Relaxed point defects in AgAlS2 (I-42d)

Each is one defect in a periodic cell, named by the atoms that it adds and removes. Nearby atoms may have rearranged, and its site needn't be the most stable one. Unless it was free, the lattice is the bulk crystal's, which may come from another functional.

Ag in place of one S atom (Ag13Al12S23, charge +2, atomic moments summing to 0.5 μB), relaxed in r2SCAN:
48
Lattice="-8.5949 2.865 -5.171 -2.865 8.5949 5.171 2.865 8.5949 -5.171" pbc="T T T"
Ag -5.757 8.494 -7.814
Al -2.725 11.234 -7.512
Ag -6.021 14.516 -7.448
S -4.357 10.2 -6.472
S -7.136 12.571 -6.49
S -7.211 6.935 -6.431
Al -5.626 5.88 -5.309
Al -5.722 17.126 -5.172
Ag -2.868 8.578 -5.139
Al -5.717 11.451 -5.148
Al 0.002 11.498 -5.115
Ag -2.852 14.356 -5.114
S -6.9 10.037 -3.865
S -1.162 10.02 -3.894
S -4.5 12.862 -3.893
S -6.905 15.719 -3.908
S -4.55 7.129 -3.831
S 1.161 7.1 -3.845
Al -5.649 14.337 -2.657
Ag -2.82 5.709 -2.58
Al -5.732 8.608 -2.589
Al -0.016 8.573 -2.603
Ag -2.824 11.443 -2.555
Ag -8.576 11.505 -2.603
Ag -2.767 17.192 -2.467
S -1.425 1.787 -1.285
S -4.298 4.063 -1.265
S -7.147 7.396 -1.301
S -1.451 7.43 -1.31
S -10.004 9.784 -1.27
S -4.296 9.771 -1.31
S -7.103 13.179 -1.334
S -1.414 13.16 -1.3
S -4.29 15.525 -1.306
Ag -0.342 17.02 -0.289
Ag 0.007 11.418 -0.071
Ag -0.006 5.829 0.01
Al -2.859 8.615 -0.018
Ag -5.643 11.478 -0.035
Al -2.872 14.311 -0.026
Ag -9.114 11.929 0.311
S -1.678 4.372 1.276
S -4.044 7.201 1.289
S -7.39 10.02 1.268
S -1.67 10.035 1.281
S -4.038 12.896 1.279
Al -2.838 11.479 2.54
Al -2.898 5.758 2.566

Ag in place of one S atom (Ag13Al12S23, charge -2, atomic moments summing to 0.6 μB), relaxed in r2SCAN:
48
Lattice="-8.5949 2.865 -5.171 -2.865 8.5949 5.171 2.865 8.5949 -5.171" pbc="T T T"
Ag -5.216 9.723 -8.761
Al -3.237 11.134 -7.795
Ag -5.829 14.14 -7.769
S -7.129 7.191 -6.886
S -7.193 12.436 -6.436
S -4.307 9.988 -6.121
Al -6.096 5.627 -5.598
Ag -8.488 8.518 -5.208
Al 0.047 11.32 -5.159
Ag -8.484 14.267 -5.199
Al -5.782 11.272 -5.076
Ag -2.65 8.385 -5.042
Ag -7.449 3.676 -4.555
S -4.726 7.127 -4.065
S 0.969 7.163 -4.022
S -4.587 12.869 -3.984
S -6.938 15.796 -3.896
S -1.184 10.023 -3.763
S -7.094 10.069 -3.711
Ag -5.997 5.177 -2.908
Al -5.813 8.555 -2.687
Al -5.727 14.33 -2.696
Ag -3.111 5.668 -2.629
Al -0.077 8.464 -2.575
Ag -3.004 11.453 -2.583
Al -0.005 14.219 -2.583
Ag -9.4 11.971 -1.96
S -10 9.623 -1.353
S -7.108 13.199 -1.406
S -4.242 15.435 -1.41
S -4.327 3.714 -1.323
S -7.141 7.327 -1.305
S -1.535 7.291 -1.305
S -4.366 9.665 -1.338
S -1.463 13.056 -1.289
S -1.244 1.613 -1.138
Ag -5.583 5.575 -0.075
Ag -5.873 11.4 -0.127
Al -2.927 8.519 -0.029
Al -8.55 8.556 -0.007
Al -2.963 14.209 -0.016
S -1.816 10.084 1.142
S -4.214 12.816 1.246
S -1.683 4.229 1.263
S -4.053 7.082 1.308
S -7.354 9.918 1.334
Al -2.902 11.504 2.584
Ag -5.589 8.668 2.671

Ag in place of one S atom (Ag13Al12S23, charge -4, atomic moments summing to 0.5 μB), loosely relaxed in r2SCAN:
48
Lattice="-8.5949 2.865 -5.171 -2.865 8.5949 5.171 2.865 8.5949 -5.171" pbc="T T T"
Al -3.231 11.139 -8.002
S -7.108 7.178 -6.81
S -7.158 12.483 -6.41
S -4.256 10.066 -6.22
Al -6.188 5.421 -5.674
Ag -8.461 14.272 -5.171
Ag -8.508 8.41 -5.083
Al -5.71 11.299 -5.109
Al -0.041 11.316 -5.112
Ag -2.707 8.441 -5.044
Ag -7.637 3.706 -4.487
S -4.658 7.179 -3.986
S 0.95 7.092 -3.877
S -4.519 12.87 -3.947
S -6.89 15.789 -3.917
Ag -8.025 18.307 -3.873
S -7.007 10.069 -3.772
S -1.204 9.968 -3.693
Ag -5.803 5.093 -3.118
Ag -8.466 5.631 -2.696
Al -5.7 14.329 -2.694
Ag -3.047 5.628 -2.563
Al -5.805 8.556 -2.649
Al -0.033 14.237 -2.622
Al -0.053 8.47 -2.473
Ag -2.948 11.469 -2.515
Ag -2.721 17.162 -2.464
Ag -9.864 11.955 -1.871
S -9.725 9.507 -1.794
S -7.137 13.177 -1.521
S -4.386 9.715 -1.3
S -4.255 15.417 -1.337
S -4.366 3.743 -1.231
S -1.514 7.286 -1.218
S -7.16 7.445 -1.22
S -1.44 13.132 -1.221
S -1.386 1.624 -1.147
Ag -5.685 5.644 -0.237
Ag -5.933 11.511 -0.111
Al -2.959 8.533 -0.033
Al -8.638 8.754 0.044
Al -2.991 14.198 0.078
S -1.836 10.108 1.068
S -1.765 4.164 1.313
S -4.096 7.077 1.271
S -4.174 12.754 1.321
S -7.238 9.902 1.37
Al -2.826 11.414 2.694

Ag in place of one Al atom (Ag13Al11S24, charge -2), relaxed in r2SCAN:
48
Lattice="-8.5949 2.865 -5.171 -2.865 8.5949 5.171 2.865 8.5949 -5.171" pbc="T T T"
Ag -5.759 8.533 -7.845
S -4.249 10.185 -6.729
S -7.29 12.799 -6.619
S -7.178 6.901 -6.475
Al -5.711 5.75 -5.193
Ag -3.014 8.657 -5.245
Ag -5.735 11.476 -5.175
Al -0.076 11.464 -5.19
Al -5.693 17.126 -5.178
Ag -8.583 8.554 -5.087
Ag 2.841 8.602 -5.134
Ag -2.805 14.284 -5.033
S -1.282 10.021 -3.964
S -6.85 4.277 -3.948
S -4.579 7.166 -3.866
S 1.13 7.201 -3.854
S -6.853 15.7 -3.897
S -7.041 9.914 -3.716
S -4.384 12.941 -3.684
Al -5.693 2.773 -2.681
Ag -8.56 5.708 -2.656
Ag -2.876 5.775 -2.556
Al -5.819 8.548 -2.554
Al -0.047 8.701 -2.61
Al -5.613 14.342 -2.58
Ag -2.898 17.177 -2.583
Ag -2.819 11.414 -2.468
Ag -8.586 11.481 -2.518
Al 0.009 14.314 -2.55
S -4.316 4.027 -1.361
S -1.461 1.706 -1.286
S -1.407 7.431 -1.287
S -4.301 9.688 -1.275
S -7.137 13.216 -1.315
S -7.143 7.288 -1.236
S -10.03 9.731 -1.237
S -1.425 13.2 -1.227
S -4.31 15.575 -1.2
Ag -5.653 11.526 -0.116
Al -2.843 8.573 0.007
Ag -0.043 11.427 -0.008
Al -2.874 14.373 0.023
S -7.314 10.021 1.156
S -1.764 4.291 1.272
S -4 7.177 1.343
S -1.713 10.016 1.334
S -4.039 12.911 1.303
Al -2.887 11.461 2.593

Ag in place of one Al atom (Ag13Al11S24, charge -1, atomic moments summing to 0.8 μB), relaxed in r2SCAN:
48
Lattice="-8.5949 2.865 -5.171 -2.865 8.5949 5.171 2.865 8.5949 -5.171" pbc="T T T"
Ag -5.74 11.48 -10.313
Ag -5.716 8.505 -7.867
S -4.261 10.192 -6.715
S -7.287 12.732 -6.576
S -7.17 6.906 -6.478
Ag -2.966 8.689 -5.255
Al -5.716 5.751 -5.184
Al -0.057 11.453 -5.191
Ag -8.594 8.53 -5.09
Ag -5.707 11.485 -5.133
Ag -2.829 14.335 -5.089
S -6.86 4.29 -3.918
S -4.564 7.183 -3.886
S 1.163 7.18 -3.853
S -1.253 10.019 -3.925
S -6.838 15.687 -3.902
S -7.074 9.947 -3.736
S -4.378 12.975 -3.708
Al -5.686 2.787 -2.679
Ag -8.611 5.694 -2.635
Ag -2.906 5.756 -2.553
Al -5.796 8.576 -2.589
Al -0.053 8.628 -2.604
Al 0.004 14.316 -2.559
Ag -2.886 17.176 -2.591
Ag -2.833 11.437 -2.501
Ag -8.63 11.476 -2.501
Al -5.633 14.342 -2.539
S -1.454 1.694 -1.288
S -4.327 4.019 -1.329
S -7.151 7.324 -1.283
S -1.425 7.402 -1.282
S -4.301 9.715 -1.29
S -7.147 13.197 -1.305
S -10.044 9.727 -1.234
S -1.44 13.179 -1.247
S -4.299 15.576 -1.198
Ag -5.656 11.522 -0.089
Al -8.555 8.544 -0.012
Al -2.847 8.584 -0.001
Ag -0.028 11.451 -0.023
Al -2.874 14.361 0.037
S -7.32 10.019 1.169
S -1.75 4.271 1.295
S -4.003 7.173 1.324
S -1.707 10.029 1.316
S -4.044 12.911 1.314
Al -2.884 11.461 2.594

Al in place of one S atom (Ag12Al13S23, charge +1), relaxed in r2SCAN:
48
Lattice="-8.5949 2.865 -5.171 -2.865 8.5949 5.171 2.865 8.5949 -5.171" pbc="T T T"
Ag -5.538 8.805 -7.901
Al -2.976 11.226 -7.559
Ag -5.949 14.453 -7.521
S -7.163 7.167 -6.742
S -7.038 12.504 -6.519
S -4.231 10.028 -6.151
Al -5.899 5.965 -5.355
Ag -8.505 14.218 -5.274
Ag -8.554 8.633 -5.227
Ag -2.787 14.249 -5.151
Al -5.687 11.355 -5.076
Al -5.689 17.162 -5.133
Ag -2.672 8.356 -4.946
Al -7.136 4.268 -3.88
S -4.64 7.128 -3.863
S 1.157 7.139 -3.921
S -4.557 12.881 -3.869
S -6.91 15.722 -3.928
S -6.982 10.039 -3.8
S -1.127 10.062 -3.833
Ag -2.888 5.717 -2.613
Al -5.746 8.599 -2.583
Al -0.001 8.56 -2.61
Al -5.732 14.329 -2.593
Ag -2.884 11.469 -2.546
Ag -8.594 11.586 -2.52
S -4.232 15.495 -1.361
S -1.327 1.794 -1.258
S -4.302 3.966 -1.324
S -7.139 7.365 -1.275
S -1.455 7.425 -1.327
S -9.967 9.79 -1.277
S -4.337 9.778 -1.274
S -1.362 13.134 -1.301
S -7.206 13.266 -1.259
Ag -0.187 17.066 -0.263
Al -2.862 14.276 -0.057
Al -2.862 2.897 0.02
Al -2.868 8.611 -0.022
Ag -5.853 11.458 -0.04
S -4.104 12.882 1.197
S -1.648 4.353 1.256
S -4.025 7.176 1.296
S -1.678 10.053 1.25
S -7.416 9.981 1.361
Al -2.833 11.554 2.48
Al -2.838 5.758 2.581
Ag -5.616 8.673 2.648

Al in place of one S atom (Ag12Al13S23, charge +3), loosely relaxed in r2SCAN:
48
Lattice="-8.5949 2.865 -5.171 -2.865 8.5949 5.171 2.865 8.5949 -5.171" pbc="T T T"
Ag -5.796 8.382 -7.869
Ag -6.101 14.536 -7.354
Al -2.468 10.811 -7.079
S -4.485 10.205 -6.577
S -7.148 12.545 -6.473
S -7.232 6.92 -6.434
Al -5.744 5.75 -5.282
Ag 2.536 8.603 -5.263
Ag -2.911 8.705 -5.283
Al -5.692 17.092 -5.187
Al -5.728 11.452 -5.117
S -4.579 7.103 -3.92
S -6.911 10.021 -3.863
S -1.146 10.024 -3.906
S -4.459 12.846 -3.901
S -6.879 15.712 -3.929
S 1.175 7.114 -3.832
Al -5.631 14.311 -2.686
Ag -2.898 5.727 -2.633
Al -5.716 8.572 -2.633
Al -0.033 8.556 -2.582
Ag -8.521 11.512 -2.593
Ag -2.786 11.441 -2.522
Ag -2.714 17.179 -2.282
S -7.097 13.168 -1.351
S -1.431 1.831 -1.288
S -7.126 7.39 -1.308
S -1.482 7.398 -1.326
S -4.285 9.74 -1.349
S -1.396 13.208 -1.287
S -4.315 15.543 -1.31
S -4.28 4.01 -1.235
S -9.982 9.857 -1.222
Ag -5.5 11.526 -0.16
Ag -0.002 11.421 -0.106
Ag -5.684 5.751 0.03
Ag 0.023 5.841 -0.043
Al -2.85 8.622 -0.032
Al -2.871 14.343 -0.015
Al -2.807 2.962 0.127
Al -9.165 11.751 0.114
S -7.589 10.277 1.141
S -1.636 4.449 1.329
S -4.086 7.254 1.288
S -1.661 10.031 1.281
S -4.045 12.934 1.283
Al -2.942 5.818 2.543
Al -2.833 11.5 2.513

Al in place of one S atom (Ag12Al13S23, charge +5), loosely relaxed in r2SCAN:
48
Lattice="-8.5949 2.865 -5.171 -2.865 8.5949 5.171 2.865 8.5949 -5.171" pbc="T T T"
Ag -5.617 8.519 -8.079
Al -2.538 10.877 -7.343
Ag -5.905 14.443 -7.298
S -7.08 12.477 -6.598
S -4.353 10.056 -6.475
S -7.156 6.956 -6.27
Al -5.117 6.264 -5.547
Al -5.621 11.431 -5.183
Ag -3.029 8.336 -5.125
Al -0.172 11.421 -5.115
Al -5.686 17.137 -5.108
Al -8.627 6.171 -4.743
S -1.242 9.891 -3.956
S -4.397 12.847 -3.968
S -6.846 15.608 -3.941
S 1.109 6.967 -3.814
S -6.77 10.04 -3.846
S -4.519 6.962 -3.585
Ag -3.013 16.797 -2.762
Al -0.047 8.502 -2.653
Al -5.616 14.187 -2.662
Ag -8.571 11.344 -2.644
Ag -2.839 11.355 -2.58
Ag -2.691 5.51 -2.477
Al -5.644 8.631 -2.534
Al -0.017 14.474 -2.378
S -1.557 7.458 -1.375
S -7.166 13.119 -1.393
S -4.363 3.997 -1.271
S -7.137 7.414 -1.326
S -1.392 13.08 -1.334
S -9.934 9.827 -1.181
S -4.324 9.838 -1.209
S -4.347 15.387 -1.227
S -1.123 1.865 -0.94
Ag 0.117 11.358 -0.217
Ag -0.296 16.858 -0.128
Al -2.837 8.692 0.001
Ag -5.745 11.58 -0.012
Al -2.869 14.177 -0.027
Ag -5.662 5.909 0.133
Ag -0.105 6.295 0.172
S -1.795 4.39 1.253
S -3.917 7.218 1.342
S -7.271 9.97 1.284
S -1.508 10.021 1.264
S -3.992 12.764 1.328
Al -2.7 11.411 2.481

Al in place of one S atom (Ag12Al13S23, charge -1), relaxed in r2SCAN:
48
Lattice="-8.5949 2.865 -5.171 -2.865 8.5949 5.171 2.865 8.5949 -5.171" pbc="T T T"
Ag -6.111 13.867 -8.043
Ag -5.526 8.785 -7.919
Al -2.782 11.353 -7.667
S -7.108 7.099 -6.722
S -4.203 10.157 -6.307
S -7.269 12.509 -6.208
Al -5.713 5.893 -5.359
Ag -8.509 8.581 -5.21
Al -5.664 11.377 -5.113
Ag -2.647 8.617 -4.998
Ag 2.515 8.948 -4.738
S -6.841 15.746 -3.982
Al -6.901 4.334 -3.894
S -4.467 7.216 -3.938
S -4.453 12.876 -3.927
S 1.077 7.096 -3.848
S -6.891 10.01 -3.808
S -1.031 10.074 -3.758
Al -5.651 14.33 -2.7
Ag -2.947 5.649 -2.575
Al -5.705 8.525 -2.604
Ag -2.893 11.384 -2.553
Al 0.006 8.532 -2.484
Ag -8.623 11.423 -2.488
S -7.256 7.321 -1.482
S -7.13 13.241 -1.455
S -1.47 1.772 -1.412
S -1.499 7.365 -1.284
S -1.449 13.171 -1.315
S -4.292 15.511 -1.33
S -4.227 3.963 -1.169
S -4.35 9.74 -1.248
S -10.117 9.878 -1.133
Ag -5.728 5.778 -0.175
Al -8.553 8.587 -0.098
Ag -5.903 11.505 -0.068
Al -2.881 8.589 0.011
Al -2.922 14.301 -0.032
Al -2.723 2.905 0.09
Ag -0.072 11.528 0.053
S -4.113 12.857 1.197
S -4.041 7.127 1.268
S -7.355 9.906 1.274
S -1.705 10.01 1.309
S -1.619 4.411 1.371
Al -2.857 11.529 2.524
Ag -5.67 8.544 2.572
Al -2.849 5.805 2.65

Al in place of one S atom (Ag12Al13S23, charge -3), loosely relaxed in r2SCAN:
48
Lattice="-8.5949 2.865 -5.171 -2.865 8.5949 5.171 2.865 8.5949 -5.171" pbc="T T T"
Ag -5.521 8.77 -7.931
Al -2.88 11.266 -7.759
S -7.071 7.12 -6.694
S -7.048 12.5 -6.391
S -4.154 10.068 -6.255
Al -5.858 5.754 -5.24
Ag -8.443 14.224 -5.172
Ag -8.417 8.638 -5.145
Al -5.655 11.307 -5.105
Ag -2.624 8.483 -4.953
Ag 2.179 9.414 -5.026
Al -7.093 3.991 -4.096
S 1.217 7.162 -3.981
S -4.454 7.132 -3.91
S -4.447 12.813 -3.888
S -6.773 15.704 -3.941
S -1.04 10.04 -3.776
S -6.859 10.036 -3.713
Ag -8.298 5.972 -3.352
Ag -2.845 16.91 -2.727
Ag -2.895 5.537 -2.637
Al -5.634 8.518 -2.618
Al 0.136 8.532 -2.551
Al -5.635 14.259 -2.628
Al 0.055 14.257 -2.582
Ag -2.869 11.351 -2.507
S -1.805 1.888 -1.79
Ag -9.833 12.116 -1.455
S -7.081 7.289 -1.391
S -1.398 7.35 -1.361
S -9.873 9.565 -1.416
S -7.131 13.226 -1.427
S -1.365 13.072 -1.294
S -4.219 15.427 -1.296
S -4.386 3.954 -1.245
S -4.3 9.704 -1.205
Al -8.467 8.491 -0.102
Al -2.842 2.841 -0.048
Ag -5.694 5.722 -0.018
Al -2.773 8.549 -0.029
Ag -5.904 11.563 -0.026
Al -2.806 14.252 -0.001
S -1.744 4.381 1.128
S -1.604 9.97 1.249
S -3.964 12.814 1.227
S -3.93 7.099 1.259
S -7.318 9.85 1.265
Al -2.736 11.4 2.626

Al in place of one S atom (Ag12Al13S23, charge +2, atomic moments summing to 0.4 μB), relaxed in r2SCAN:
48
Lattice="-8.5949 2.865 -5.171 -2.865 8.5949 5.171 2.865 8.5949 -5.171" pbc="T T T"
Ag -5.626 8.689 -7.851
Al -2.828 11.207 -7.519
Ag -5.966 14.455 -7.518
S -7.195 7.072 -6.611
S -7.051 12.52 -6.524
S -4.266 10.087 -6.257
Al -5.727 5.965 -5.387
Ag -8.507 14.238 -5.288
Al -5.686 11.391 -5.079
Ag -2.811 14.295 -5.134
Al -5.725 17.165 -5.134
Ag -2.749 8.406 -4.997
Al -7.306 4.268 -3.858
S 1.171 7.121 -3.896
S -1.138 10.047 -3.865
S -4.532 12.886 -3.871
S -6.917 15.717 -3.909
S -4.625 7.114 -3.829
S -6.963 10.044 -3.825
Ag -2.837 5.718 -2.63
Al -5.763 8.613 -2.576
Al -0.008 8.563 -2.623
Ag -8.61 11.547 -2.554
Ag -2.861 11.461 -2.553
Al -5.708 14.328 -2.599
S -1.35 1.786 -1.269
S -4.289 4.019 -1.31
S -7.162 7.38 -1.278
S -1.448 7.429 -1.334
S -9.99 9.809 -1.262
S -4.32 9.773 -1.298
S -1.368 13.137 -1.31
S -7.172 13.199 -1.276
S -4.248 15.512 -1.339
Ag -0.23 17.074 -0.249
Al -2.854 14.282 -0.062
Al -2.859 2.901 0.031
Ag 0.014 5.806 -0.036
Al -2.864 8.61 -0.029
Ag -5.764 11.447 -0.023
S -1.659 10.047 1.236
S -4.067 12.885 1.22
S -1.648 4.357 1.262
S -4.027 7.187 1.293
S -7.408 10.008 1.32
Al -2.823 11.512 2.477
Al -2.847 5.769 2.584
Ag -5.633 8.663 2.643

Al in place of one S atom (Ag12Al13S23, charge +4, atomic moments summing to 0.5 μB), loosely relaxed in r2SCAN:
48
Lattice="-8.5949 2.865 -5.171 -2.865 8.5949 5.171 2.865 8.5949 -5.171" pbc="T T T"
Ag -5.671 8.476 -7.936
Al -2.569 10.944 -7.326
Ag -5.619 14.218 -7.305
S -4.401 10.146 -6.492
S -7.148 12.534 -6.478
S -7.237 6.946 -6.33
Al -5.236 6.259 -5.572
Ag -2.971 8.493 -5.161
Al -5.698 11.44 -5.134
Al -0.108 11.489 -5.107
Al -5.701 17.159 -5.095
Ag -2.834 14.46 -5.009
Al -8.484 5.821 -4.673
S -1.171 9.932 -3.952
S -4.441 12.827 -3.91
S -6.855 15.654 -3.889
S 1.157 7.017 -3.818
S -6.842 10.006 -3.848
S -4.523 7.043 -3.687
Ag -2.975 16.809 -2.846
Al -0.002 8.531 -2.624
Ag -2.804 11.344 -2.59
Ag -8.577 11.374 -2.626
Al -5.629 14.218 -2.629
Ag -2.757 5.575 -2.519
Al -5.678 8.629 -2.528
Al 0.071 14.368 -2.463
S -1.506 7.445 -1.374
S -7.172 13.133 -1.361
S -7.124 7.439 -1.259
S -1.402 13.111 -1.349
S -4.359 4.042 -1.249
S -9.948 9.806 -1.198
S -4.305 9.816 -1.23
S -4.332 15.453 -1.243
S -1.206 1.852 -1.068
Ag -0.328 16.887 -0.238
Ag 0.059 11.454 -0.117
Al -2.825 8.654 -0.012
Ag -5.732 11.532 -0.02
Al -2.848 14.246 -0.039
Ag -0.132 6.087 0.151
S -1.645 4.296 1.28
S -3.878 7.165 1.322
S -7.31 10.012 1.31
S -1.562 10.016 1.282
S -4.022 12.836 1.278
Al -2.781 11.435 2.441

Al in place of one S atom (Ag12Al13S23, charge -2, atomic moments summing to 0.4 μB), loosely relaxed in r2SCAN:
48
Lattice="-8.5949 2.865 -5.171 -2.865 8.5949 5.171 2.865 8.5949 -5.171" pbc="T T T"
Ag -5.487 8.733 -7.944
Ag -5.882 14.043 -7.93
Al -2.789 11.359 -7.753
S -7.093 7.112 -6.722
S -4.156 10.137 -6.346
S -7.192 12.496 -6.26
Al -5.698 5.739 -5.488
Ag -8.437 8.623 -5.151
Al -5.633 11.323 -5.118
Ag -8.571 14.318 -5.073
Ag -2.669 8.535 -5.016
Ag 2.257 9.255 -4.793
Al -6.988 4.223 -4.005
S -4.473 7.093 -4.009
S -4.378 12.826 -3.96
S -6.747 15.713 -3.985
S 1.185 7.114 -3.923
S -6.842 10.022 -3.76
S -1.028 10.023 -3.807
Al -5.659 8.47 -2.688
Al -5.56 14.283 -2.717
Ag -2.89 5.635 -2.617
Al 0.055 14.253 -2.589
Al 0.089 8.522 -2.537
Ag -2.881 11.326 -2.545
S -1.621 1.822 -1.628
S -7.052 13.169 -1.567
S -7.156 7.273 -1.473
S -4.213 15.485 -1.352
S -1.415 7.345 -1.324
S -9.995 9.632 -1.309
S -4.296 9.644 -1.271
Ag -9.775 12.123 -1.347
S -1.401 13.07 -1.324
S -4.257 3.974 -1.232
Ag -5.672 5.76 -0.141
Al -8.466 8.531 -0.135
Ag -5.828 11.492 -0.145
Al -2.829 14.286 -0.061
Al -2.768 2.862 0
Al -2.799 8.542 -0.002
S -1.62 4.326 1.247
S -7.31 9.908 1.215
S -4.051 12.867 1.154
S -3.954 7.072 1.251
S -1.659 9.97 1.331
Ag -5.677 8.431 2.421
Al -2.818 11.525 2.503

Al in place of one Ag atom (Ag11Al13S24, charge +2), loosely relaxed in r2SCAN:
48
Lattice="-8.5949 2.865 -5.171 -2.865 8.5949 5.171 2.865 8.5949 -5.171" pbc="T T T"
Ag -5.748 8.603 -7.736
Al -2.873 11.369 -7.71
S -7.18 6.914 -6.466
S -7.132 12.661 -6.468
S -4.314 10.251 -6.417
Al -5.766 5.704 -5.224
Ag -8.572 14.327 -5.16
Ag -2.948 8.51 -5.088
Al -5.736 11.472 -5.142
Al -0.007 11.453 -5.132
Al -5.754 17.218 -5.106
S -7.058 4.119 -3.99
S 1.331 7.317 -4.008
S -6.935 10.042 -3.873
S -1.19 10.011 -3.907
S -4.552 12.918 -3.881
S -6.929 15.777 -3.854
S -4.667 7.071 -3.823
Ag -8.592 5.743 -2.595
Ag -2.868 5.739 -2.606
Al -5.778 8.604 -2.581
Al 0.021 8.67 -2.579
Ag -8.577 11.476 -2.573
Ag -2.892 11.457 -2.598
Al -5.729 14.333 -2.577
Ag -2.863 17.172 -2.585
S -1.393 7.415 -1.365
S -4.269 3.996 -1.332
S -7.262 7.469 -1.305
S -4.308 9.762 -1.314
S -7.153 13.138 -1.271
S -1.414 13.137 -1.315
S -4.301 15.521 -1.264
S -1.27 1.555 -1.191
S -10.198 9.927 -1.185
Al -2.849 8.582 -0.074
Al -2.835 14.323 -0.063
Ag -5.758 5.735 -0.045
Ag -0.002 5.767 0.003
Ag -5.651 11.493 0.014
S -4.06 7.175 1.23
S -1.688 4.325 1.286
S -7.391 10.043 1.291
S -1.662 9.987 1.254
S -3.965 12.929 1.322
Al -2.934 5.746 2.528
Al -2.778 11.443 2.527
Al -2.87 8.598 5.163

Al in place of one Ag atom (Ag11Al13S24, charge +1, atomic moments summing to 0.4 μB), relaxed in r2SCAN:
48
Lattice="-8.5949 2.865 -5.171 -2.865 8.5949 5.171 2.865 8.5949 -5.171" pbc="T T T"
Ag -5.748 8.63 -7.771
Al -2.913 11.398 -7.769
S -7.169 6.922 -6.484
S -4.318 10.269 -6.431
S -7.149 12.663 -6.446
Al -5.792 5.683 -5.213
Al -0.095 11.557 -5.156
Ag -2.914 8.542 -5.115
Al -5.742 11.463 -5.139
Ag -8.591 14.327 -5.122
Ag -2.87 14.322 -5.14
Al -5.657 17.107 -5.099
S -7.078 4.105 -4.043
S 1.318 7.337 -4
S -4.642 7.086 -3.875
S -6.927 10.026 -3.859
S -1.202 10.048 -3.898
S -4.559 12.885 -3.846
S -6.903 15.742 -3.825
Ag -8.592 5.708 -2.632
Ag -2.863 5.747 -2.609
Al -5.752 8.575 -2.586
Al 0.022 8.674 -2.598
Ag -8.62 11.445 -2.557
Ag -2.877 11.461 -2.559
Al -5.725 14.308 -2.543
S -4.371 4.071 -1.357
S -1.398 7.436 -1.352
S -7.166 7.365 -1.305
S -4.311 9.744 -1.293
S -7.169 13.121 -1.266
S -1.406 13.155 -1.282
S -4.287 15.521 -1.274
S -1.452 1.783 -1.226
S -9.992 9.723 -1.189
Ag -0.004 5.754 -0.007
Al -2.848 8.584 -0.033
Ag -5.687 11.466 0.027
Al -2.813 14.369 -0.032
S -1.696 4.327 1.293
S -4.014 7.166 1.291
S -7.384 10.007 1.322
S -1.699 10.01 1.304
S -3.989 12.954 1.285
Al -2.86 5.74 2.594
Ag -5.663 8.604 2.629
Al -2.852 11.488 2.553
Al -2.895 8.577 4.852
